Relaxed structures: Fm-3m CaTe(100) on P42/mnm TiO2(100)

2 cells of CaTe(100) on 3 of TiO2(100), with [011] along [010]; the film is strained by +2.0% and −1.4% in the plane and +0.1% along its normal. The learned potential PET-MAD placed the film on the substrate, for up to three pairs of terminations. DFT then relaxed up to 6 Å on each side of the interface, with the rest of the substrate held and the rest of the film rigid, and the same atoms of each slab alone.

The interface (12 Ca, 48 O, 12 Te and 24 Ti atoms), relaxed in r2SCAN+rVV10:
96
Lattice="0 4.5875 0 -8.8722 0 0 0 0 50.4" pbc="T T F"
O -5.917 1.715 7.155
O -2.959 1.715 7.155
O -0.002 1.715 7.155
Ti -7.397 2.211 8.13
Ti -4.44 2.211 8.13
Ti -1.482 2.211 8.13
O -8.87 3.413 8.912
O -5.912 3.413 8.912
O -2.955 3.413 8.912
O -7.392 1.005 9.498
O -4.435 1.005 9.498
O -1.478 1.005 9.498
Ti -5.925 4.555 10.371
Ti -2.967 4.555 10.371
Ti -0.01 4.555 10.371
O -7.394 3.74 11.266
O -4.437 3.74 11.266
O -1.479 3.74 11.266
O -5.914 1.45 11.78
O -2.957 1.45 11.78
O 0.001 1.45 11.78
Ti -7.394 2.294 12.685
Ti -4.436 2.294 12.685
Ti -1.479 2.294 12.685
O -5.915 3.192 13.583
O -2.957 3.192 13.583
O 0 3.192 13.583
O -7.394 0.898 14.081
O -4.436 0.898 14.081
O -1.479 0.898 14.081
Ti -5.915 0 14.979
Ti -2.957 0 14.979
Ti 0 0 14.979
O -7.394 3.689 15.876
O -4.436 3.689 15.876
O -1.479 3.689 15.876
O -5.915 1.396 16.374
O -2.957 1.396 16.374
O 0 1.396 16.374
Ti -7.394 2.294 17.272
Ti -4.436 2.294 17.272
Ti -1.479 2.294 17.272
O -5.915 3.192 18.17
O -2.957 3.192 18.17
O 0 3.192 18.17
O -7.394 0.898 18.668
O -4.436 0.898 18.668
O -1.479 0.898 18.668
Ti -5.915 0 19.566
Ti -2.957 0 19.566
Ti 0 0 19.566
O -7.386 3.701 20.441
O -1.486 3.701 20.441
O -4.436 3.733 20.463
O -5.891 1.43 21.011
O -2.98 1.43 21.01
O 0.001 1.376 21.008
Ti -7.347 2.271 21.827
Ti -1.521 2.268 21.823
Ti -4.436 2.317 22.022
O 0 3.308 22.597
O -5.923 3.325 22.771
O -2.948 3.325 22.769
O -7.361 1.116 23.348
O -1.509 1.116 23.347
O -4.436 1.097 23.429
Ti 0.001 4.557 23.872
Ti -5.969 4.547 24.258
Ti -2.9 4.544 24.251
O -7.527 3.831 24.965
O -1.344 3.831 24.964
O -4.434 3.854 25.094
Ca -8.867 3.558 26.968
Te -6.565 1.329 27.107
Te -2.289 1.329 27.114
Ca -4.426 3.6 27.361
Ca -6.654 1.295 30.324
Ca -2.195 1.295 30.325
Te -8.86 3.585 30.263
Te -4.425 3.595 30.429
Te -6.643 1.302 33.512
Te -2.207 1.302 33.512
Ca -8.861 3.595 33.512
Ca -4.425 3.595 33.512
Ca -6.643 1.302 36.695
Ca -2.207 1.302 36.695
Te -8.861 3.595 36.695
Te -4.425 3.595 36.695
Te -6.641 1.302 39.845
Te -2.204 1.302 39.845
Ca -8.854 3.598 39.896
Ca -4.418 3.598 39.896
Ca -6.637 1.301 42.935
Ca -2.201 1.301 42.935
Te -8.856 3.594 43.098
Te -4.42 3.594 43.098

The strained slab of Fm-3m CaTe(100) alone (12 Ca and 12 Te atoms), relaxed in r2SCAN+rVV10:
24
Lattice="0 4.5875 0 -8.8722 0 0 0 0 30.24" pbc="T T F"
Te -6.636 1.404 7.126
Te -2.202 1.404 7.126
Ca -8.854 3.697 7.289
Ca -4.416 3.697 7.29
Ca -6.636 1.405 10.324
Ca -2.197 1.405 10.323
Te -8.854 3.699 10.377
Te -4.419 3.699 10.378
Te -6.637 1.406 13.528
Te -2.201 1.406 13.528
Ca -8.855 3.7 13.528
Ca -4.419 3.7 13.528
Ca -6.637 1.406 16.711
Ca -2.201 1.406 16.711
Te -8.855 3.7 16.711
Te -4.419 3.7 16.711
Te -6.635 1.407 19.86
Te -2.199 1.407 19.86
Ca -8.849 3.702 19.912
Ca -4.412 3.702 19.912
Ca -6.631 1.405 22.951
Ca -2.195 1.405 22.951
Te -8.851 3.699 23.114
Te -4.414 3.699 23.114
